Relaxed structures: Fm-3m ThGe(100) on P6/mmm NbB2(0001)

7 cells of ThGe(100) on 15 of NbB2(0001), with [01-3] along [1-210]; the film is strained by +0.2% and −3.6% in the plane and +0.5% along its normal. The learned potential PET-MAD placed the film on the substrate, for up to three pairs of terminations. DFT then relaxed up to 6 Å on each side of the interface, with the rest of the substrate held and the rest of the film rigid, and the same atoms of each slab alone.

The interface (120 B, 28 Ge, 60 Nb and 28 Th atoms), relaxed in r2SCAN+rVV10:
236
Lattice="-4.6474 -8.0495 0 10.8438 -8.0495 0 0 0 38.4" pbc="T T F"
B 6.196 -14.313 7.512
B 3.097 -12.526 7.512
B 6.195 -12.526 7.512
B 1.548 -11.63 7.512
B 4.647 -11.63 7.512
B 7.745 -11.63 7.512
B -1.551 -9.843 7.512
B 1.547 -9.843 7.512
B 4.646 -9.843 7.512
B 7.744 -9.843 7.512
B -3.099 -8.947 7.512
B -0.001 -8.947 7.512
B 3.097 -8.947 7.512
B 6.196 -8.947 7.512
B 9.294 -8.947 7.512
B -3.1 -7.16 7.512
B -0.002 -7.16 7.512
B 3.097 -7.16 7.512
B 6.195 -7.16 7.512
B 9.293 -7.16 7.512
B -1.55 -6.264 7.512
B 1.548 -6.264 7.512
B 4.647 -6.264 7.512
B 7.745 -6.264 7.512
B -1.551 -4.476 7.512
B 1.547 -4.476 7.512
B 4.646 -4.476 7.512
B -0.001 -3.581 7.512
B 3.097 -3.581 7.512
B -0.002 -1.793 7.512
Nb 4.646 -13.419 9.144
Nb -0.001 -10.736 9.144
Nb 3.097 -10.736 9.144
Nb 6.195 -10.736 9.144
Nb -1.55 -8.053 9.144
Nb 1.548 -8.053 9.144
Nb 4.646 -8.053 9.144
Nb 7.744 -8.053 9.144
Nb -3.099 -5.37 9.144
Nb -0.001 -5.37 9.144
Nb 3.097 -5.37 9.144
Nb 6.195 -5.37 9.144
Nb -1.55 -2.687 9.144
Nb 1.548 -2.687 9.144
Nb -0.001 -0.004 9.144
B 6.196 -14.312 10.816
B 3.097 -12.523 10.816
B 6.196 -12.523 10.816
B 1.549 -11.629 10.816
B 4.647 -11.629 10.816
B 7.745 -11.629 10.816
B -1.55 -9.84 10.816
B 1.548 -9.84 10.816
B 4.646 -9.84 10.816
B 7.745 -9.84 10.816
B -3.099 -8.946 10.816
B 0 -8.946 10.816
B 3.098 -8.946 10.816
B 6.196 -8.946 10.816
B 9.294 -8.946 10.816
B -3.099 -7.157 10.816
B -0.001 -7.157 10.816
B 3.097 -7.157 10.816
B 6.196 -7.157 10.816
B 9.294 -7.157 10.816
B -1.549 -6.263 10.816
B 1.549 -6.263 10.816
B 4.647 -6.263 10.816
B 7.745 -6.263 10.816
B -1.55 -4.473 10.816
B 1.548 -4.473 10.816
B 4.646 -4.473 10.816
B 0 -3.58 10.816
B 3.098 -3.58 10.816
B -0.001 -1.79 10.816
Nb 4.647 -13.416 12.474
Nb 0 -10.733 12.474
Nb 3.098 -10.733 12.474
Nb 6.197 -10.733 12.474
Nb -1.549 -8.05 12.474
Nb 1.549 -8.05 12.474
Nb 4.647 -8.05 12.474
Nb 7.746 -8.05 12.474
Nb -3.098 -5.366 12.474
Nb 0 -5.366 12.474
Nb 3.098 -5.366 12.474
Nb 6.197 -5.366 12.474
Nb -1.549 -2.683 12.474
Nb 1.549 -2.683 12.474
Nb 0 0 12.474
B 6.197 -14.31 14.134
B 3.098 -12.521 14.134
B 6.197 -12.521 14.134
B 1.549 -11.627 14.134
B 4.647 -11.627 14.134
B 7.746 -11.627 14.134
B -1.549 -9.838 14.134
B 1.549 -9.838 14.134
B 4.647 -9.838 14.134
B 7.746 -9.838 14.134
B -3.098 -8.944 14.134
B 0 -8.944 14.134
B 3.098 -8.944 14.134
B 6.197 -8.944 14.134
B 9.295 -8.944 14.134
B -3.098 -7.155 14.134
B 0 -7.155 14.134
B 3.098 -7.155 14.134
B 6.197 -7.155 14.134
B 9.295 -7.155 14.134
B -1.549 -6.261 14.134
B 1.549 -6.261 14.134
B 4.647 -6.261 14.134
B 7.746 -6.261 14.134
B -1.549 -4.472 14.134
B 1.549 -4.472 14.134
B 4.647 -4.472 14.134
B 0 -3.578 14.134
B 3.098 -3.578 14.134
B 0 -1.789 14.134
Nb 4.645 -13.407 15.806
Nb 7.737 -13.427 15.771
Nb 0.008 -10.721 15.771
Nb 3.1 -10.742 15.806
Nb 6.182 -10.742 15.778
Nb 9.277 -10.743 15.777
Nb 7.742 -8.059 15.773
Nb -1.549 -8.05 15.783
Nb 1.552 -8.043 15.793
Nb 4.651 -8.04 15.773
Nb 0.005 -5.372 15.774
Nb 3.116 -5.356 15.777
Nb 6.211 -5.357 15.778
Nb 1.544 -2.677 15.774
Nb -0.003 -0.007 15.793
B 9.268 -8.971 17.44
B 3.125 -7.128 17.44
B 1.571 -6.237 17.421
B 1.567 -4.457 17.44
B -0.018 -3.592 17.44
B -0.022 -1.813 17.421
B 6.194 -14.326 17.472
B 3.107 -12.514 17.523
B 6.191 -12.533 17.481
B 1.555 -11.615 17.481
B 4.638 -11.634 17.523
B 7.716 -11.648 17.48
B 7.712 -9.863 17.475
B -1.552 -9.817 17.475
B 1.551 -9.823 17.472
B 4.638 -9.841 17.469
B 6.187 -8.959 17.467
B -3.087 -8.945 17.471
B -0.009 -8.922 17.477
B 3.105 -8.939 17.468
B -3.089 -7.177 17.477
B -0.012 -7.154 17.471
B 9.288 -7.16 17.468
B 6.206 -7.14 17.467
B -1.546 -6.282 17.475
B 7.755 -6.258 17.469
B 4.682 -6.236 17.475
B -1.559 -4.498 17.451
B 4.677 -4.451 17.48
B 3.108 -3.552 17.451
Nb 9.271 -10.768 18.97
Nb -0.003 -10.693 18.989
Nb 4.651 -8.05 18.972
Nb 1.576 -7.968 18.951
Nb 7.742 -8.049 18.972
Nb -3.095 -5.406 18.989
Nb 0.06 -5.38 18.975
Nb 3.122 -5.331 18.97
Nb 1.489 -2.67 18.974
Nb -0.027 -0.082 18.95
Nb 4.699 -13.469 19.117
Nb 6.135 -10.753 19.098
Nb 3.046 -10.68 19.117
Nb 6.258 -5.346 19.098
Nb -1.549 -8.05 19.175
Ge 6.706 -12.482 21.21
Ge 1.039 -11.668 21.21
Ge 4.494 -9.364 21.237
Ge 7.899 -6.736 21.237
Ge 1.795 -5.882 21.206
Ge -0.246 -2.17 21.206
Th 6.393 -15.362 21.818
Th 7.558 -9.657 21.806
Th 1.352 -8.789 21.818
Ge -1.549 -8.051 21.813
Th 4.835 -6.444 21.806
Th -1.121 -5.112 21.802
Th 2.669 -2.94 21.802
Th 3.873 -12.075 21.975
Th 1.965 -5.766 24.731
Th -0.415 -2.285 24.73
Ge 6.284 -15.497 24.755
Th 6.872 -12.623 24.77
Th 0.873 -11.526 24.771
Ge 7.432 -9.768 24.766
Th 4.446 -9.207 24.75
Ge 1.463 -8.653 24.755
Th -1.549 -8.05 24.757
Th 7.948 -6.893 24.75
Ge 4.962 -6.332 24.766
Ge -0.998 -5.152 24.773
Ge 2.548 -2.899 24.773
Ge 3.873 -12.075 24.864
Th 6.309 -15.526 27.776
Ge 6.858 -12.648 27.794
Th 3.875 -12.076 27.776
Ge 0.883 -11.498 27.794
Th 7.416 -9.776 27.776
Ge 4.424 -9.198 27.794
Th 1.44 -8.626 27.776
Ge -1.551 -8.048 27.794
Ge 7.965 -6.898 27.794
Th 4.981 -6.327 27.776
Ge 1.99 -5.748 27.794
Th -0.994 -5.177 27.776
Th 2.547 -2.877 27.776
Ge -0.445 -2.299 27.794
Th 6.865 -12.65 30.735
Th 0.89 -11.5 30.735
Th 4.431 -9.2 30.735
Th -1.544 -8.05 30.735
Th 7.972 -6.901 30.735
Th 1.997 -5.751 30.735
Th -0.438 -2.301 30.735
Ge 6.315 -15.524 30.93
Ge 3.881 -12.074 30.93
Ge 7.422 -9.774 30.93
Ge 1.446 -8.625 30.93
Ge 4.987 -6.325 30.93
Ge -0.988 -5.175 30.93
Ge 2.553 -2.875 30.93

The strained slab of Fm-3m ThGe(100) alone (28 Ge and 28 Th atoms), relaxed in r2SCAN+rVV10:
56
Lattice="-4.6474 -8.0495 0 10.8438 -8.0495 0 0 0 22.4" pbc="T T F"
Ge 6.865 -12.653 6.582
Ge 0.889 -11.503 6.582
Ge 4.43 -9.203 6.582
Ge -1.545 -8.053 6.582
Ge 7.971 -6.904 6.582
Ge 1.996 -5.754 6.582
Ge -0.439 -2.304 6.582
Th 6.311 -15.528 6.714
Th 3.877 -12.078 6.714
Th 7.418 -9.778 6.714
Th 1.442 -8.629 6.714
Th 4.983 -6.329 6.714
Th -0.992 -5.179 6.714
Th 2.549 -2.879 6.714
Ge 6.311 -15.528 9.673
Th 6.864 -12.654 9.662
Ge 3.876 -12.079 9.673
Th 0.889 -11.504 9.662
Ge 7.417 -9.779 9.673
Th 4.429 -9.204 9.662
Ge 1.442 -8.629 9.673
Th -1.546 -8.054 9.662
Th 7.97 -6.904 9.662
Ge 4.983 -6.329 9.673
Th 1.995 -5.754 9.662
Ge -0.993 -5.179 9.673
Ge 2.548 -2.879 9.673
Th -0.439 -2.304 9.662
Th 6.312 -15.53 12.693
Ge 6.861 -12.652 12.711
Th 3.878 -12.081 12.693
Ge 0.886 -11.502 12.711
Th 7.419 -9.781 12.693
Ge 4.427 -9.202 12.711
Th 1.444 -8.631 12.693
Ge -1.548 -8.053 12.711
Ge 7.968 -6.903 12.711
Th 4.984 -6.331 12.693
Ge 1.993 -5.753 12.711
Th -0.991 -5.181 12.693
Th 2.55 -2.881 12.693
Ge -0.442 -2.303 12.711
Th 6.868 -12.654 15.652
Th 0.893 -11.505 15.652
Th 4.434 -9.205 15.652
Th -1.541 -8.055 15.652
Th 7.975 -6.905 15.652
Th 2 -5.755 15.652
Th -0.435 -2.305 15.652
Ge 6.318 -15.528 15.848
Ge 3.884 -12.079 15.848
Ge 7.425 -9.779 15.848
Ge 1.449 -8.629 15.848
Ge 4.99 -6.329 15.848
Ge -0.985 -5.179 15.848
Ge 2.556 -2.879 15.848

The interface (120 B, 28 Ge, 60 Nb and 28 Th atoms), relaxed in r2SCAN+rVV10:
236
Lattice="-4.6474 -8.0495 0 10.8438 -8.0495 0 0 0 36" pbc="T T F"
Nb 4.65 -13.415 6.513
Nb 0.002 -10.732 6.513
Nb 3.101 -10.732 6.513
Nb 6.199 -10.732 6.513
Nb -4.645 -8.049 6.513
Nb -1.547 -8.049 6.513
Nb 1.551 -8.049 6.513
Nb 4.65 -8.049 6.513
Nb 7.748 -8.049 6.513
Nb -3.096 -5.366 6.513
Nb 0.002 -5.366 6.513
Nb 3.101 -5.366 6.513
Nb 6.199 -5.366 6.513
Nb -1.547 -2.683 6.513
Nb 1.551 -2.683 6.513
B 6.197 -14.311 8.007
B 3.099 -12.521 8.005
B 6.197 -12.521 8.005
B 1.549 -11.628 8.007
B 4.648 -11.628 8.007
B 7.746 -11.628 8.007
B -1.549 -9.838 8.005
B 1.55 -9.838 8.005
B 4.648 -9.838 8.005
B 7.746 -9.838 8.005
B -3.098 -8.944 8.007
B 0 -8.944 8.007
B 3.098 -8.944 8.007
B 6.197 -8.944 8.007
B 9.295 -8.944 8.007
B -3.098 -7.154 8.005
B 0 -7.155 8.005
B 3.099 -7.154 8.005
B 6.197 -7.154 8.005
B 9.295 -7.154 8.005
B -1.549 -6.261 8.007
B 1.549 -6.261 8.007
B 4.648 -6.261 8.007
B 7.746 -6.261 8.007
B -1.549 -4.471 8.005
B 1.549 -4.471 8.005
B 4.648 -4.471 8.005
B 0 -3.578 8.007
B 3.099 -3.578 8.007
B 0 -1.788 8.005
Nb 4.649 -13.415 9.733
Nb 0.001 -10.732 9.733
Nb 3.099 -10.732 9.733
Nb 6.198 -10.732 9.733
Nb -4.646 -8.049 9.733
Nb -1.548 -8.049 9.733
Nb 1.55 -8.049 9.733
Nb 4.649 -8.049 9.733
Nb 7.747 -8.049 9.733
Nb -3.097 -5.366 9.733
Nb 0.001 -5.366 9.733
Nb 3.1 -5.366 9.733
Nb 6.198 -5.366 9.733
Nb -1.548 -2.683 9.733
Nb 1.55 -2.683 9.733
B 6.197 -14.31 11.37
B 3.098 -12.521 11.37
B 6.197 -12.521 11.37
B 1.549 -11.627 11.37
B 4.647 -11.627 11.37
B 7.746 -11.627 11.37
B -1.549 -9.838 11.37
B 1.549 -9.838 11.37
B 4.647 -9.838 11.37
B 7.746 -9.838 11.37
B -3.098 -8.944 11.37
B 0 -8.944 11.37
B 3.098 -8.944 11.37
B 6.197 -8.944 11.37
B 9.295 -8.944 11.37
B -3.098 -7.155 11.37
B 0 -7.155 11.37
B 3.098 -7.155 11.37
B 6.197 -7.155 11.37
B 9.295 -7.155 11.37
B -1.549 -6.261 11.37
B 1.549 -6.261 11.37
B 4.647 -6.261 11.37
B 7.746 -6.261 11.37
B -1.549 -4.472 11.37
B 1.549 -4.472 11.37
B 4.647 -4.472 11.37
B 0 -3.578 11.37
B 3.098 -3.578 11.37
B 0 -1.789 11.37
Nb 4.647 -13.416 13.03
Nb 0 -10.733 13.03
Nb 3.098 -10.733 13.03
Nb 6.197 -10.733 13.03
Nb -1.549 -8.05 13.03
Nb 1.549 -8.05 13.03
Nb 4.647 -8.05 13.03
Nb 7.746 -8.05 13.03
Nb -3.098 -5.366 13.03
Nb 0 -5.366 13.03
Nb 3.098 -5.366 13.03
Nb 6.197 -5.366 13.03
Nb -1.549 -2.683 13.03
Nb 1.549 -2.683 13.03
Nb 0 0 13.03
B 6.196 -14.31 14.687
B 3.095 -12.52 14.695
B 6.203 -12.526 14.693
B 1.546 -11.637 14.699
B 4.642 -11.621 14.698
B 7.745 -11.634 14.689
B -1.551 -9.834 14.695
B 1.548 -9.848 14.706
B 4.651 -9.836 14.685
B 7.741 -9.837 14.702
B -3.097 -8.948 14.697
B -0.004 -8.945 14.692
B 3.103 -8.945 14.695
B 6.196 -8.948 14.693
B 9.295 -8.933 14.711
B -3.097 -7.158 14.691
B 0.002 -7.158 14.696
B 6.204 -7.164 14.703
B 3.101 -7.147 14.687
B 9.298 -7.149 14.702
B -1.552 -6.265 14.709
B 1.547 -6.258 14.694
B 4.643 -6.259 14.69
B 7.75 -6.264 14.699
B -1.546 -4.471 14.695
B 1.553 -4.465 14.703
B 4.649 -4.477 14.688
B -0.001 -3.572 14.694
B 3.096 -3.576 14.69
B 0.004 -1.787 14.691
Nb 4.65 -13.396 16.314
Nb -0.033 -10.745 16.315
Nb 3.098 -10.726 16.342
Nb 6.203 -10.746 16.325
Nb 9.281 -10.718 16.307
Nb 1.568 -8.06 16.305
Nb -4.614 -8.04 16.322
Nb 4.636 -8.044 16.325
Nb -3.105 -5.378 16.327
Nb 0.009 -5.363 16.331
Nb 3.103 -5.355 16.318
Nb 6.198 -5.394 16.321
Nb 7.749 -8.053 16.357
Nb -1.563 -8.044 16.356
Nb 1.565 -2.69 16.355
B 3.09 -12.528 17.944
B 1.516 -11.618 17.91
B 7.747 -11.637 17.923
B 4.643 -9.836 17.895
B 0.018 -8.95 17.908
B 6.206 -8.949 17.89
B 0.027 -7.154 17.917
B 9.319 -7.157 17.936
B 3.098 -7.148 17.936
B -1.538 -4.454 17.942
B -0.028 -3.576 17.94
B -0.012 -1.785 17.916
B 1.54 -6.285 17.983
B 4.654 -6.27 18.011
B -1.502 -6.238 18.042
B 7.752 -6.243 17.995
B 6.181 -14.31 18.076
B 6.182 -12.51 18.089
B -1.528 -9.842 18.141
B 1.531 -9.832 18.082
B 7.727 -9.844 18.123
B 9.311 -8.953 18.132
B -3.108 -8.929 18.136
B 3.116 -8.95 18.129
B -3.072 -7.124 18.143
B 1.511 -4.491 18.07
B 4.669 -4.472 18.08
B 4.612 -11.6 18.155
B 6.215 -7.186 18.159
B 3.081 -3.601 18.156
Th 8.008 -12.954 20.24
Th 3.041 -5.784 20.238
Ge 5.095 -12.232 20.288
Ge 8.514 -9.96 20.257
Ge 2.508 -8.73 20.307
Th -0.582 -8.137 20.318
Ge -3.59 -7.725 20.299
Ge 6.007 -6.486 20.331
Ge 3.781 -2.981 20.308
Th 0.797 -2.572 20.289
Th 2.138 -11.633 20.384
Th 5.513 -9.341 20.382
Th 8.95 -7.075 20.465
Ge 0.112 -5.353 20.568
Th 8.538 -9.958 23.327
Th 2.55 -8.78 23.34
Ge 7.978 -12.828 23.368
Th 5.01 -12.241 23.364
Ge 2.006 -11.669 23.396
Ge 5.547 -9.368 23.399
Ge -0.431 -8.226 23.388
Th -3.426 -7.651 23.364
Ge 9.091 -7.067 23.425
Th 6.078 -6.487 23.367
Ge 3.109 -5.908 23.371
Th 0.122 -5.345 23.437
Th 3.671 -3.042 23.367
Ge 0.677 -2.467 23.381
Th 7.982 -12.82 26.395
Ge 4.99 -12.242 26.413
Th 2.007 -11.67 26.395
Ge 8.531 -9.942 26.413
Th 5.548 -9.37 26.395
Ge 2.556 -8.792 26.413
Th -0.428 -8.221 26.395
Ge -3.419 -7.642 26.413
Th 9.088 -7.071 26.395
Ge 6.097 -6.492 26.413
Th 3.113 -5.921 26.395
Ge 0.122 -5.343 26.413
Ge 3.663 -3.043 26.413
Th 0.679 -2.471 26.395
Th 4.997 -12.244 29.354
Th 8.538 -9.944 29.354
Th 2.563 -8.794 29.354
Th -3.412 -7.645 29.354
Th 6.104 -6.495 29.354
Th 0.129 -5.345 29.354
Th 3.67 -3.045 29.354
Ge 7.988 -12.818 29.549
Ge 2.013 -11.668 29.549
Ge 5.553 -9.369 29.549
Ge -0.422 -8.219 29.549
Ge 9.094 -7.069 29.549
Ge 3.119 -5.919 29.549
Ge 0.685 -2.469 29.549
